Relaxed structures: amorphous SiO2/HfO2 with an oxide layer of 75% La and 25% Ge

Each slab has the added oxide between SiO2 below and HfO2 above. Learned potentials melted, quenched and relaxed it. DFT then relaxed only its middle, for up to 12 steps.

A slab (Ge2Hf24La6O109Si24), relaxed in r2SCAN:
165
Lattice="10.5 0 0 0 10.5 0 0 0 30" pbc="T T F"
O 0.8 4.905 5.479
O 2.121 7.28 5.462
O 0.813 2.128 5.824
O 10.127 7.461 5.833
O 3.674 9.359 5.768
O 4.831 1.484 5.872
O 3.021 3.514 5.939
Si 0.868 6.426 6.046
O 6.137 9.443 6.103
Si 1.425 3.586 6.227
O 0.05 10.174 6.237
Si 4.831 10.38 6.346
Si 3.241 7.932 6.434
Si 4.372 2.923 6.628
O 5.405 4.219 6.612
O 4.287 6.705 6.619
Si 9.913 8.779 6.787
O 6.742 6.724 6.855
Si 0.687 0.964 6.974
O 8.355 8.876 7.017
Si 6.857 8.357 7.099
Si 5.452 5.758 7.226
O 2.126 0.716 7.716
O 1.055 6.288 7.665
O 1.073 3.748 7.802
O 4.603 10.493 7.939
O 2.691 8.242 7.952
O 10.264 1.556 8.197
O 4.023 2.496 8.171
O 0.096 8.623 8.249
Si 3.498 0.993 8.569
Si 1.317 7.613 8.555
O 6.269 8.581 8.585
O 5.309 5.519 8.832
Si 0.381 2.865 8.957
O 1.825 2.855 9.786
O 3.442 0.521 10.107
O 1.441 7.236 10.098
Si 6.614 8.48 10.137
O 8.164 8.948 10.234
O 9.921 3.08 10.319
Si 5.421 5.787 10.427
O 6.542 6.959 10.666
O 9.22 0.729 10.885
O 5.987 4.397 11.041
O 5.555 9.413 10.981
O 6.193 1.776 11.083
O 4.107 6.169 11.235
O 0.271 9.233 11.18
Si 9.221 9.649 11.219
Si 4.062 10.08 11.282
Si 2.16 2.934 11.354
O 3.755 2.871 11.443
Si 1.489 8.195 11.398
O 2.972 8.871 11.495
Si 10.011 1.969 11.589
Si 5.359 3.023 11.569
O 1.125 1.764 11.896
O 1.846 4.204 12.367
O 4.197 0.348 12.672
O 8.619 9.437 12.701
O 1.275 7.426 12.784
La 7.062 0.766 12.883
O 9.333 1.982 13.084
O 5.525 3.027 13.24
La 3.471 6.58 13.346
O 10.129 4.619 13.671
Si 1.161 4.164 13.873
O 7.543 4.592 13.935
La 9.903 8.17 14.28
Si 6.107 4.035 14.435
O 1.301 2.698 14.549
O 5.902 0.09 14.734
La 3.777 1.377 14.657
O 5.082 5.261 14.663
Si 8.932 4.761 14.791
O 1.971 5.267 14.754
O 0.402 10.245 15.093
Hf 10.035 1.58 15.199
O 9.197 6.221 15.424
O 8.202 0.808 15.669
O 6.063 2.97 15.656
O 3.698 7.179 15.706
O 7.73 8.753 15.677
O 9.007 3.45 15.766
O 1.005 7.827 15.913
Si 6.984 10.188 15.904
O 3.338 10.36 16.275
O 7.018 5.324 16.624
Hf 2.104 6.252 16.627
Hf 5.169 6.214 16.688
O 0.703 1.47 16.911
Hf 1.506 9.578 16.856
O 3.42 2.3 17.236
Hf 7.273 3.451 17.317
O 6.088 10.173 17.267
O 1.406 4.372 17.537
La 8.342 7.312 17.544
Ge 1.726 2.644 17.672
O 3.744 5.418 17.668
Hf 4.474 0.688 17.961
O 10.326 9.509 17.977
O 2.192 7.764 18.082
O 6.097 2.032 18.333
O 5.98 7.156 18.317
O 8.876 3.086 18.392
O 2.643 10.29 18.746
O 9.544 5.938 18.761
O 6.201 4.454 18.933
O 1.545 2.288 19.453
Ge 9.915 9.76 19.642
La 2.278 4.902 19.854
O 8.891 8.392 19.931
O 9.271 0.795 20.045
O 4.3 1.451 19.982
Hf 5.749 6.099 20.012
Hf 2.497 8.172 20.045
Hf 9.454 2.756 20.171
Hf 5.81 2.875 20.172
O 3.834 6.762 20.271
Hf 2.553 0.747 20.545
O 1.026 6.87 20.486
Hf 9.516 6.45 20.6
O 0.898 9.695 20.715
O 4.392 4.186 20.783
O 0.22 4.25 20.831
O 7.508 6.281 20.794
O 7.664 3.391 20.857
O 3.76 9.555 20.888
O 2.371 2.65 22.448
O 5.868 2.652 22.45
O 9.37 2.646 22.452
O 2.37 7.898 22.464
O 5.869 7.899 22.464
O 9.37 7.896 22.462
O 2.37 5.176 22.648
O 9.373 5.174 22.649
O 5.876 5.176 22.653
O 2.371 10.424 22.651
O 5.873 10.425 22.653
O 9.371 10.419 22.656
Hf 0.621 4.062 22.934
Hf 4.122 4.064 22.934
Hf 7.623 4.062 22.937
Hf 0.622 9.31 22.947
Hf 4.121 9.312 22.947
Hf 7.62 9.31 22.949
Hf 2.372 1.401 24.033
Hf 5.872 1.4 24.034
Hf 9.372 1.396 24.036
Hf 2.372 6.643 24.043
Hf 5.873 6.645 24.045
Hf 9.373 6.642 24.043
O 0.624 2.691 24.404
O 4.118 2.692 24.404
O 7.617 2.689 24.406
O 0.622 7.938 24.419
O 4.12 7.938 24.419
O 7.617 7.936 24.42
O 0.622 0.252 24.465
O 4.122 0.253 24.464
O 7.622 0.251 24.469
O 0.621 5.496 24.465
O 4.121 5.497 24.463
O 7.627 5.496 24.467

A slab (Ge2Hf24La6O109Si24), relaxed in r2SCAN:
165
Lattice="10.5 0 0 0 10.5 0 0 0 29" pbc="T T F"
O 8.537 1.519 5.051
O 7.627 9.33 5.087
O 7.318 6.586 5.153
O 8.149 4.062 5.326
O 9.685 7.836 5.283
O 0.241 3.421 5.394
O 1.026 5.926 5.557
Si 9.214 2.897 5.71
O 5.529 4.662 5.698
Si 8.112 7.9 5.718
Si 7.677 0.293 5.782
O 2.837 4.144 5.945
Si 7.079 5.138 5.888
Si 0.442 7.311 6.136
O 6.146 0.677 6.215
Si 1.261 4.443 6.195
O 1.574 8.473 6.402
Si 4.309 4.074 6.624
O 4.557 2.524 6.936
O 8.451 0.153 7.2
O 9.367 2.627 7.308
O 7.882 7.853 7.338
Si 5.653 1.527 7.535
O 7.405 5.312 7.479
O 10.353 6.924 7.587
O 3.285 7.091 7.699
O 0.984 4.418 7.815
Si 2.449 8.462 7.785
Si 8.473 1.536 8.068
O 7.002 2.208 8.138
O 4.376 4.827 8.058
O 3.362 9.729 8.133
Si 7.291 6.694 8.328
O 5.745 7.101 8.476
Si 4.351 6.326 8.634
O 5.245 0.711 8.861
O 1.447 8.454 9.048
Si 0.138 7.512 9.084
Si 0.548 4.605 9.389
O 8.949 1.113 9.543
Si 4.089 10.255 9.454
O 9.541 8.492 9.747
O 9.562 4.061 9.757
O 7.942 6.628 9.797
O 0.536 6.16 9.878
O 3.736 6.335 10.107
O 3.226 0.867 10.252
O 1.627 3.844 10.341
O 7.033 3.419 10.428
O 4.595 9.072 10.424
O 0.716 1.096 10.736
Si 8.439 7.876 10.813
Si 9.619 1.06 11.011
Si 8.502 3.766 10.956
O 7.085 8.73 11.114
La 5.299 2.542 11.334
Si 2.121 0.903 11.451
Si 4.102 6.015 11.634
Si 5.686 9.308 11.655
O 9.112 2.451 11.777
O 5.715 6.123 11.77
O 5.683 0.4 11.858
Si 2.076 3.834 11.919
O 3.617 4.473 11.885
O 8.251 4.94 12.05
O 9.236 7.548 12.132
O 9.317 10.407 12.054
O 2.581 2.272 12.251
O 2.322 10.216 12.482
O 3.252 6.963 12.634
Si 6.863 5.442 12.743
O 1.058 4.428 12.947
O 5.176 8.773 13.135
O 6.032 4.1 13.181
La 0.451 8.675 13.213
O 7.266 6.455 13.874
O 6.142 1.712 14.009
Ge 4.093 7.653 14.048
La 8.474 0.972 14.111
La 3.917 0.532 14.271
O 0.182 0.115 14.684
O 10.335 7.108 14.736
Ge 5.758 3.258 14.753
O 2.937 8.665 14.891
O 4.714 6.404 15.021
O 8.125 9.264 15.075
O 4.128 2.803 15.173
La 0.224 4.728 15.158
Hf 8.407 7.24 15.246
O 9.257 2.813 15.368
O 2.178 1.361 15.935
O 6.461 4.285 15.899
Si 0.84 0.424 16.114
O 4.913 9.829 16.063
O 8.683 5.512 16.24
O 7.549 1.021 16.419
O 2.066 4.493 16.406
O 6.827 7.559 16.607
Hf 6.792 9.639 16.631
Hf 5.578 5.909 16.841
O 1.35 9.578 16.855
Hf 3.067 3.054 17.014
Hf 3.217 8.98 17.127
Hf 8.817 2.346 17.239
O 10.358 1.031 17.287
O 4.14 7.192 17.695
O 4.646 4.085 17.795
O 10.107 3.946 17.871
O 9.657 7.144 18.036
Hf 8.676 5.429 18.241
O 3.638 0.045 18.309
O 6.698 5.67 18.539
O 7.592 3.298 18.595
O 6.695 10.026 18.55
O 2.115 2.636 18.752
O 2.079 8.296 18.907
La 1.11 0.283 19.384
Hf 5.832 3.863 19.456
Hf 0.379 7.296 19.547
Hf 5.206 0.089 19.591
Hf 0.755 3.817 19.594
O 1.899 5.739 19.602
Hf 3.53 6.977 19.635
O 4.971 2.064 19.988
O 10.244 2.117 20.064
O 4.649 5.415 20.141
O 9.819 5.449 20.055
O 4.48 8.808 20.148
O 10.177 9.039 20.131
O 6.014 0.241 21.727
O 0.769 3.725 21.749
O 6.017 3.73 21.729
O 6.015 7.234 21.731
O 0.769 0.232 21.75
O 0.768 7.23 21.752
O 3.485 0.233 21.93
O 8.742 0.23 21.934
O 3.488 3.732 21.933
O 8.742 3.727 21.936
O 3.485 7.234 21.929
O 8.742 7.231 21.939
Hf 4.605 1.983 22.211
Hf 9.86 1.979 22.231
Hf 4.603 5.483 22.212
Hf 9.857 5.479 22.234
Hf 4.602 8.985 22.21
Hf 9.858 8.981 22.233
Hf 2.024 0.231 23.332
Hf 7.265 0.232 23.316
Hf 2.024 3.729 23.331
Hf 7.265 3.728 23.317
Hf 2.024 7.231 23.331
Hf 7.265 7.231 23.318
O 0.729 1.983 23.708
O 3.173 1.98 23.749
O 5.972 1.987 23.688
O 0.727 5.48 23.708
O 3.171 5.483 23.746
O 5.972 5.485 23.685
O 8.411 5.478 23.749
O 0.728 8.982 23.709
O 3.172 8.981 23.748
O 5.972 8.99 23.681
O 8.415 1.978 23.75
O 8.412 8.982 23.751

A slab (Ge2Hf24La6O109Si24), relaxed in r2SCAN:
165
Lattice="10.5 0 0 0 10.5 0 0 0 29" pbc="T T F"
O 0.289 7.352 5.062
O 8.168 8.371 5.061
O 7.539 0.433 5.22
O 5.524 9.154 5.192
O 8.546 5.795 5.27
O 2.95 8.216 5.267
O 7.878 3.098 5.596
Si 9.219 7.242 5.595
Si 7.068 9.426 5.662
O 3.415 0.221 5.923
Si 4.06 9.236 5.921
O 9.895 1.526 5.989
O 10.325 4.081 5.967
Si 1.636 7.568 5.988
Si 8.265 1.59 6.097
O 1.94 2.366 6.115
Si 8.732 4.411 6.088
Si 0.412 2.685 6.532
O 2.099 6.208 6.761
Si 2.875 1.327 6.966
O 9.375 7.399 7.212
O 1.203 8.597 7.178
O 7.112 9.356 7.294
O 4.313 8.902 7.473
O 4.19 2.051 7.612
O 8.316 4.594 7.632
O 7.849 1.303 7.676
O 9.588 9.929 7.926
Si 10.303 8.498 7.976
O 1.874 0.763 8.156
O 0.317 2.795 8.161
O 5.764 4.244 8.161
O 3.12 4.274 8.186
Si 2.657 5.803 8.236
Si 8.041 10.284 8.262
Si 4.426 3.384 8.515
O 3.954 6.67 8.692
Si 7.201 4.618 8.767
Si 3.992 8.291 8.956
Si 0.986 1.714 9.147
O 1.561 6.065 9.399
O 7.239 6.087 9.444
O 10.484 8.111 9.546
O 2.538 8.513 9.669
O 7.718 9.996 9.799
O 7.485 3.51 9.907
O 10.436 0.834 9.998
O 4.996 8.973 10.028
O 4.531 2.957 10.058
Si 1.366 7.51 10.18
O 1.827 2.514 10.283
Si 7.028 6.48 11.007
O 8.09 7.717 11.331
Si 7.906 9.369 11.287
O 5.51 6.607 11.378
Si 0.138 0.282 11.5
O 4.621 0.658 11.469
Si 4.696 2.251 11.5
Si 7.487 3.6 11.515
Si 4.964 9.544 11.586
O 1.28 7.17 11.755
Si 1.772 2.904 11.852
O 7.695 5.222 11.886
O 1.387 9.938 11.867
O 9.231 10.075 11.928
O 8.908 3.024 11.957
O 6.092 2.924 12.072
O 6.533 9.599 12.086
O 1.333 4.354 12.296
O 0.547 1.76 12.419
O 3.355 2.757 12.351
La 3.818 5.796 12.646
O 4.025 8.74 12.61
La 10.051 5.961 12.872
Ge 9.568 2.338 13.485
O 8.213 1.36 13.844
La 1.953 8.823 13.816
O 5.332 5.237 14.05
O 9.744 4.051 14.232
O 10.19 7.646 14.534
O 2.463 6.511 14.572
O 0.012 1.927 15.081
O 7.794 6.219 15.457
Si 10.261 3.423 15.695
O 5.088 1.318 15.816
La 7.475 1.482 15.933
Hf 5.985 5.494 15.863
O 2.437 9.393 15.937
Ge 3.153 6.251 16.149
Hf 9.001 7.604 16.098
O 4.687 7.119 16.239
O 1.004 4.176 16.333
O 3.834 4.613 16.301
O 7.848 9.233 16.287
O 8.941 3.433 16.629
O 6.295 3.599 16.607
Hf 4.385 2.77 16.938
La 4.656 9.605 16.907
O 3.092 1.194 17.728
O 2.246 6.469 17.67
O 9.702 5.991 17.839
La 1.234 9.93 17.848
O 9.73 8.483 17.853
O 6.55 0.588 17.994
O 9.477 0.693 17.987
O 6.688 5.828 17.964
Hf 8.216 4.535 18.252
Hf 1.081 4.757 18.272
Hf 7.995 9.629 18.392
O 6.191 8.562 18.455
O 3.312 8.893 18.665
O 4.895 2.832 18.884
O 2.495 3.625 18.898
O 10.136 3.623 19.014
O 7.784 2.94 19.374
Hf 9.648 1.808 19.614
Hf 3 1.871 19.611
Hf 6.44 6.992 19.589
Hf 9.875 7.246 19.598
Hf 2.748 7.324 19.621
Hf 6.269 1.628 19.665
O 0.993 8.423 19.77
O 1.099 1.008 19.921
O 8.182 8.278 19.91
O 1.074 5.885 20.038
O 8.167 5.726 20.078
O 4.548 6.341 20.054
O 8.061 0.488 20.156
O 4.556 0.636 20.207
O 2.832 1.827 21.774
O 6.328 1.824 21.773
O 9.831 1.822 21.773
O 2.824 7.076 21.769
O 6.331 7.073 21.771
O 9.833 7.073 21.771
O 2.829 4.549 21.964
O 6.331 4.548 21.965
O 9.831 4.544 21.96
O 2.831 9.801 21.965
O 6.33 9.797 21.963
O 9.831 9.797 21.962
Hf 1.081 0.417 22.256
Hf 4.581 0.418 22.257
Hf 8.081 0.415 22.255
Hf 1.079 5.667 22.253
Hf 4.58 5.665 22.252
Hf 8.082 5.664 22.253
Hf 2.83 3.082 23.357
Hf 6.33 3.08 23.356
Hf 9.831 3.08 23.355
Hf 2.829 8.33 23.353
Hf 6.33 8.33 23.353
Hf 9.831 8.329 23.354
O 1.081 1.789 23.728
O 4.581 1.79 23.73
O 8.08 1.788 23.725
O 1.08 7.038 23.727
O 4.576 7.04 23.72
O 8.082 7.038 23.723
O 1.078 4.231 23.782
O 4.58 4.232 23.782
O 8.082 4.231 23.783
O 1.079 9.48 23.783
O 4.581 9.48 23.782
O 8.079 9.479 23.782

A slab (Ge2Hf24La6O109Si24), relaxed in r2SCAN:
165
Lattice="10.5 0 0 0 10.5 0 0 0 29" pbc="T T F"
O 8.62 4.161 5.036
O 5.714 4.137 5.228
O 0.747 5.16 5.194
O 2.702 7.331 5.321
O 5.277 7.773 5.508
O 7.341 6.293 5.645
O 3.892 2.138 5.656
Si 7.195 4.681 5.706
O 3.81 9.864 5.833
Si 10.064 4.243 5.855
O 3.202 4.806 5.944
Si 2.022 5.938 5.91
Si 4.367 3.67 6.078
Si 3.845 8.242 6.075
O 0.061 2.708 6.205
O 7.486 8.92 6.294
Si 6.628 7.547 6.361
O 9.301 0.423 6.474
Si 3.911 0.792 6.614
Si 8.727 9.537 7.125
O 7.202 4.192 7.244
O 9.757 8.275 7.207
Si 9.943 1.676 7.329
O 9.688 4.899 7.307
O 1.394 6.51 7.293
O 2.667 0.768 7.624
O 5.21 1.019 7.61
O 4.679 3.568 7.668
O 3.847 7.892 7.679
O 6.277 7.185 7.928
Si 0.535 7.675 8.014
Si 8.517 4.153 8.164
O 8.979 2.593 8.28
O 1.433 8.998 8.257
O 0.371 0.977 8.46
Si 5.148 2.332 8.596
O 8.257 10.079 8.575
Si 1.675 0.043 8.661
Si 4.896 7.31 8.786
O 8.207 5.147 9.336
O 6.454 2.745 9.443
O 10.488 7.239 9.499
O 4.186 6.109 9.629
O 4.02 2.036 9.767
O 5.408 8.348 9.939
O 2.161 10.404 10.194
Si 8.662 10.356 10.16
O 8.207 1.331 10.621
O 1.71 5.783 10.66
O 10.186 10.376 10.695
Si 7.145 2.486 10.89
Si 8.089 5.357 10.894
Si 3.292 5.635 10.926
O 7.861 9.139 10.895
Si 0.364 6.63 10.963
O 1.588 2.121 11.088
Si 3.186 2.492 11.099
Si 6.546 8.215 11.08
O 3.517 4.076 11.197
O 7.157 6.66 11.183
Si 1.096 0.519 11.29
O 9.569 5.686 11.444
O 7.634 3.925 11.486
O 6.23 1.897 12.036
O 3.648 6.444 12.302
O 0.491 7.462 12.322
O 3.752 1.875 12.511
O 5.861 8.561 12.485
O 1.204 0.132 12.811
Si 5.192 1.952 13.242
La 8.817 7.396 13.53
Hf 4.75 7.387 13.643
O 8.225 9.558 13.761
O 6.434 6.242 13.873
O 5.473 0.57 14.113
O 5.4 3.188 14.282
La 1.606 6.261 14.445
O 9.642 5.528 14.736
O 3.322 8.433 14.694
Ge 7.07 10.352 14.691
O 2.074 4.191 14.998
La 1.392 10.324 14.993
O 0.164 8.034 15.08
Hf 5.862 4.934 15.333
O 4.326 6.151 15.329
O 7.648 1.329 15.436
O 0.442 1.944 15.808
O 2.976 1.663 15.944
O 6.377 9.35 16.006
Ge 1.813 2.978 16.154
Si 8.998 5.124 16.174
O 7.457 5.681 16.314
La 5.156 1.554 16.437
O 8.918 3.56 16.491
O 9.898 10.152 16.512
Hf 9.186 1.573 16.746
O 5.59 3.7 17.04
O 1.783 6.634 16.97
La 3.745 7.922 17
Hf 10.384 8.187 17.046
O 9.801 5.968 17.342
O 1.654 9.241 17.496
O 1.573 3.773 17.791
O 8.497 8.229 17.879
O 7.78 0.649 18.012
Hf 6.885 9.333 18.023
O 4.923 10.216 18.004
O 4.518 5.817 18.174
O 3.916 2.254 18.76
Hf 1.519 5.986 18.837
O 9.547 2.326 18.896
Hf 4.993 3.933 18.931
O 1.381 1.074 19.022
O 6.075 7.783 19.026
O 0.281 7.592 19.114
La 8.452 6.371 19.271
Hf 0.919 2.855 19.449
O 2.888 7.462 19.42
Hf 1.289 9.597 19.462
O 6.353 2.292 19.624
Hf 4.752 0.745 19.684
Hf 8.113 1.328 19.872
O 10.433 4.82 19.937
Hf 4.684 6.742 19.937
O 3.116 4.789 20.031
O 6.308 5.122 20.058
O 6.629 10.222 20.081
O 9.916 10.178 20.12
O 3.164 10.074 20.157
O 1.292 3.22 21.687
O 4.791 3.226 21.685
O 8.299 3.22 21.687
O 1.296 8.47 21.695
O 4.794 8.474 21.693
O 8.303 8.469 21.696
O 1.291 0.497 21.89
O 4.793 0.499 21.885
O 8.296 0.496 21.889
O 1.294 5.748 21.888
O 8.296 5.749 21.885
O 4.795 5.752 21.88
Hf 3.045 4.638 22.169
Hf 6.544 4.639 22.168
Hf 10.045 4.635 22.173
Hf 3.042 9.886 22.177
Hf 6.543 9.887 22.177
Hf 10.045 9.884 22.181
Hf 1.292 1.975 23.275
Hf 4.792 1.975 23.269
Hf 8.293 1.973 23.273
Hf 1.295 7.221 23.279
Hf 4.796 7.222 23.275
Hf 8.298 7.22 23.278
O 3.042 3.27 23.644
O 6.541 3.269 23.639
O 10.043 3.269 23.649
O 6.546 8.518 23.649
O 3.043 0.83 23.7
O 6.541 0.829 23.697
O 10.041 0.827 23.703
O 3.048 6.075 23.697
O 6.545 6.076 23.696
O 10.044 6.074 23.701
O 3.043 8.518 23.651
O 10.048 8.516 23.658

A slab (Ge2Hf24La6O109Si24), relaxed in r2SCAN:
165
Lattice="10.5 0 0 0 10.5 0 0 0 29" pbc="T T F"
O 6.755 5.609 5.098
O 3.919 6.022 5.088
O 9.316 6.219 5.106
O 10.026 8.776 5.105
O 8.464 3.611 5.273
O 1.366 6.71 5.271
O 8.96 0.891 5.487
Si 8.218 5.173 5.672
Si 10.4 7.28 5.673
O 2.693 2.35 5.785
O 5.055 3.831 5.839
Si 5.292 5.45 5.772
O 0.951 0.298 5.952
Si 9.948 10.167 5.955
Si 2.692 6.386 6.123
Si 8.991 2.382 6.192
O 4.995 1.237 6.48
Si 4.161 2.634 6.457
O 0.071 2.704 6.464
Si 1.38 1.749 6.551
O 3.12 7.67 7.017
O 5.401 6.365 7.139
O 5.299 9.043 7.091
O 2.547 5.173 7.216
O 8.339 5.241 7.291
O 10.437 7.407 7.303
O 8.08 2.36 7.545
O 9.418 9.768 7.453
Si 5.199 0.071 7.606
Si 4.609 7.704 7.674
O 3.86 3.095 7.979
O 1.715 1.569 8.114
O 6.625 0.3 8.313
Si 9.597 8.398 8.303
Si 3.162 4.442 8.543
O 3.906 0.121 8.584
O 8.208 7.57 8.572
Si 8.342 5.941 8.731
Si 7.388 1.639 8.817
Si 2.738 1.009 9.281
O 4.903 7.591 9.258
O 6.189 2.559 9.438
O 4.355 5.106 9.386
O 6.922 5.625 9.456
O 2.002 4.391 9.694
O 9.542 5.485 9.687
O 10.246 8.677 9.734
Si 5.466 6.167 9.857
O 8.328 1.242 10.101
O 1.683 0.317 10.275
O 3.703 1.881 10.296
Si 5.281 1.979 10.658
O 6.027 0.606 11.199
Si 1.966 4.883 11.256
Si 9.511 5.519 11.334
Si 9.662 8.663 11.26
Si 7.674 0.491 11.432
O 5.435 6.309 11.444
O 8.236 9.451 11.405
O 2.487 6.389 11.55
O 9.52 7.117 11.738
O 2.887 9.061 11.66
O 0.44 4.803 11.794
Si 1.729 10.208 11.782
O 5.341 3.014 11.898
O 8.468 4.557 12.016
O 0.269 9.498 12.104
O 2.787 3.859 12.183
Ge 2.836 7.676 12.69
O 2.07 0.785 12.897
O 7.959 1.175 12.872
Si 4.18 3.498 12.897
Si 5.49 6.313 13.034
La 9.412 3.07 13.524
O 4.423 7.484 13.508
O 4.798 4.895 13.554
O 6.952 6.582 13.57
O 3.917 2.467 14.095
O 1.903 8.084 14.096
La 6 0.9 14.734
O 0.144 1.25 14.739
Hf 2.156 1.118 14.909
O 8.806 4.669 14.915
Ge 7.976 6.201 14.986
O 4.039 10.214 15.061
O 9.018 7.564 15.212
O 6.131 2.789 15.738
Hf 3.17 8.487 15.656
La 9.754 9.643 15.668
La 4.161 4.338 15.941
O 3.157 6.472 15.98
O 2.2 2.734 16.101
O 1.674 9.915 16.072
O 6.682 6.066 16.174
O 7.554 10.308 16.381
O 2.912 8.414 17.748
La 1.546 6.331 17.773
La 6.941 2.974 17.892
O 5.466 8.188 17.91
O 0.17 8.521 17.874
O 0.336 1.088 17.98
O 2.961 1.06 18.017
O 0.267 4.285 17.951
O 2.895 4.452 17.952
O 5.381 4.715 18.008
O 5.698 0.94 18.069
Hf 6.627 6.411 18.148
Hf 1.747 2.784 18.158
Hf 6.801 9.73 18.207
Hf 1.738 9.981 18.324
O 7.97 7.884 18.511
O 8.06 5.126 18.642
O 8.444 10.178 19.325
O 8.546 2.699 19.487
Hf 9.605 8.296 19.54
Hf 4.342 1.126 19.588
Hf 9.659 4.469 19.567
Hf 4.16 4.591 19.627
O 3.086 6.424 19.642
Hf 4.203 8.129 19.577
Hf 9.736 1.165 19.661
O 3.108 2.818 19.778
O 10.489 6.425 19.877
O 3.12 9.846 19.863
O 5.609 2.883 20.033
O 5.652 6.424 20.023
O 0.521 2.83 20.078
O 5.692 9.785 20.053
O 0.451 9.872 20.068
O 4.498 1.118 21.712
O 9.748 1.123 21.71
O 4.502 4.618 21.713
O 9.752 4.624 21.712
O 4.504 8.123 21.715
O 9.755 8.116 21.713
O 1.773 1.117 21.906
O 7.023 1.119 21.909
O 1.777 4.618 21.908
O 7.027 4.619 21.907
O 1.782 8.117 21.907
O 7.029 8.117 21.909
Hf 0.659 2.868 22.194
Hf 5.909 2.869 22.196
Hf 0.661 6.369 22.197
Hf 5.913 6.368 22.197
Hf 0.662 9.866 22.193
Hf 5.91 9.867 22.198
Hf 3.244 1.117 23.295
Hf 8.494 1.119 23.294
Hf 3.244 4.616 23.297
Hf 8.496 4.619 23.296
Hf 3.248 8.117 23.298
Hf 8.498 8.117 23.297
O 2.095 2.866 23.723
O 4.536 2.868 23.665
O 7.346 2.87 23.724
O 9.786 2.871 23.663
O 2.098 6.368 23.726
O 4.539 6.365 23.666
O 7.349 6.368 23.726
O 9.79 6.368 23.668
O 2.097 9.866 23.722
O 4.539 9.869 23.67
O 7.348 9.867 23.723
O 9.788 9.87 23.661

A slab (Ge2Hf24La6O109Si24), relaxed in r2SCAN:
165
Lattice="10.5 0 0 0 10.5 0 0 0 29" pbc="T T F"
O 10.09 9.16 5.039
O 9.346 1.275 5.124
O 10.116 6.56 5.109
O 9.196 4.045 5.255
O 2.081 8.043 5.349
Si 0.441 7.893 5.621
O 7.469 5.895 5.789
Si 9.2 10.285 5.815
Si 9.087 5.543 5.9
O 4.703 9.292 5.939
O 7.614 9.796 5.912
Si 9.341 2.633 6.044
O 5.853 1.203 6.106
O 4.55 5.86 6.096
Si 3.198 8.731 6.421
Si 6.062 10.117 6.451
O 5.995 3.833 6.567
Si 6.083 5.442 6.563
O 0.166 2.857 6.946
Si 6.465 2.39 7.049
O 8.076 2.392 7.024
O 2.293 9.936 7.015
O 10.027 10.475 7.22
Si 3.392 6.002 7.297
O 0.282 7.858 7.262
O 1.754 5.787 7.364
O 9.614 5.577 7.477
O 3.493 7.612 7.574
Si 1.002 10.329 7.915
O 6.267 6.156 8.006
Si 0.398 6.431 8.073
O 6.15 9.936 8.067
O 3.85 4.76 8.267
O 1.461 1.271 8.496
Si 0.568 2.601 8.488
O 6.029 2.026 8.566
Si 6.213 0.56 9.213
O 9.703 2.196 9.328
O 1.116 3.886 9.281
O 1.113 9.411 9.358
Si 6.452 6.583 9.551
O 0.496 6.43 9.667
O 7.695 0.386 9.815
Si 3.909 4.469 9.859
O 5.503 7.824 9.969
O 4.909 0.442 10.117
O 3.787 2.892 10.077
O 7.889 6.773 10.122
Si 1.122 5.072 10.396
O 5.405 5.203 10.377
Si 8.793 1.472 10.468
O 2.72 5.316 10.588
O 2.443 0.615 10.82
Si 3.833 1.433 10.824
Si 2.024 9.546 10.807
O 3.379 8.629 11.049
O 7.811 2.612 11.112
La 9.305 8.717 11.087
O 9.581 0.505 11.44
Si 4.935 8.293 11.435
O 0.242 4.878 11.698
O 1.077 9.092 12.02
Si 5.495 5.287 12.129
O 5.689 9.459 12.242
O 4.245 1.653 12.324
O 5.262 6.895 12.377
Si 7.658 3.115 12.649
O 4.277 4.396 12.582
O 6.882 4.596 12.591
O 9.158 7.853 13.034
O 9.179 3.335 13.18
Si 10.42 4.37 13.243
Hf 5.243 0.509 13.647
O 6.958 1.994 13.584
O 1.333 3.737 13.708
Hf 3.241 3.821 14.21
O 9.896 5.57 14.178
O 3.965 9.605 14.325
Si 9.334 7.104 14.445
La 1.712 9.289 14.529
O 4.342 2.148 14.771
O 3.567 5.703 14.847
O 6.506 10.15 15.028
O 7.965 7.242 15.3
O 0.076 7.745 15.32
La 5.718 8.044 15.325
O 2.192 0.951 15.828
La 7.896 1.267 15.86
O 10.036 2.607 15.871
O 10.111 10.422 15.931
O 2.842 3.734 16.315
Ge 0.595 1.305 16.4
O 2.859 7.906 16.502
O 6.07 2.464 16.748
Hf 2.955 5.829 16.733
Hf 3.997 2.121 16.773
La 9.748 8.529 17.439
O 5.221 8.642 17.645
O 4.612 5.678 17.742
La 10.045 3.891 17.84
O 1.186 5.654 17.826
O 3.943 0.49 18.026
O 7.696 10.053 18.005
O 0.653 1.746 18.127
O 7.934 4.856 18.168
O 7.792 7.533 18.207
Hf 3.195 9.005 18.198
O 1.285 9.612 18.188
O 8.297 2.218 18.356
Hf 6.515 3.36 18.534
O 4.452 3.018 18.596
Ge 6.554 8.675 18.789
O 2.926 7.343 19.361
O 9.951 7.268 19.55
Hf 1.197 0.56 19.7
Hf 7.944 0.721 19.668
Hf 4.53 5.949 19.735
Hf 8.102 6.155 19.684
Hf 1.152 6.203 19.79
Hf 4.253 1.374 19.876
O 6.122 7.278 19.927
O 6.318 1.958 19.98
O 2.472 2.042 20.121
O 9.904 4.793 20.132
O 6.369 9.877 20.142
O 9.774 10.389 20.125
O 6.247 4.74 20.153
O 2.795 4.941 20.247
O 2.953 9.987 20.174
O 1.045 0.679 21.849
O 1.04 5.927 21.847
O 4.556 5.924 21.848
O 8.044 5.93 21.849
O 4.556 0.674 21.854
O 8.056 0.679 21.851
O 1.045 3.403 22.04
O 4.548 3.398 22.038
O 8.046 3.403 22.042
O 1.051 8.654 22.036
O 4.553 8.651 22.041
O 8.052 8.652 22.047
Hf 2.797 4.517 22.328
Hf 6.297 4.521 22.332
Hf 9.795 4.522 22.331
Hf 2.802 9.77 22.333
Hf 6.304 9.77 22.336
Hf 9.801 9.774 22.333
Hf 1.046 1.937 23.432
Hf 4.549 1.936 23.433
Hf 8.048 1.936 23.433
Hf 1.048 7.187 23.427
Hf 4.551 7.184 23.43
Hf 8.05 7.184 23.434
O 2.799 0.645 23.8
O 6.305 0.646 23.805
O 9.801 0.646 23.807
O 2.798 5.894 23.792
O 6.299 5.894 23.806
O 9.795 5.896 23.802
O 2.797 3.086 23.858
O 6.295 3.087 23.862
O 9.796 3.088 23.86
O 2.799 8.334 23.858
O 6.299 8.336 23.863
O 9.804 8.337 23.86
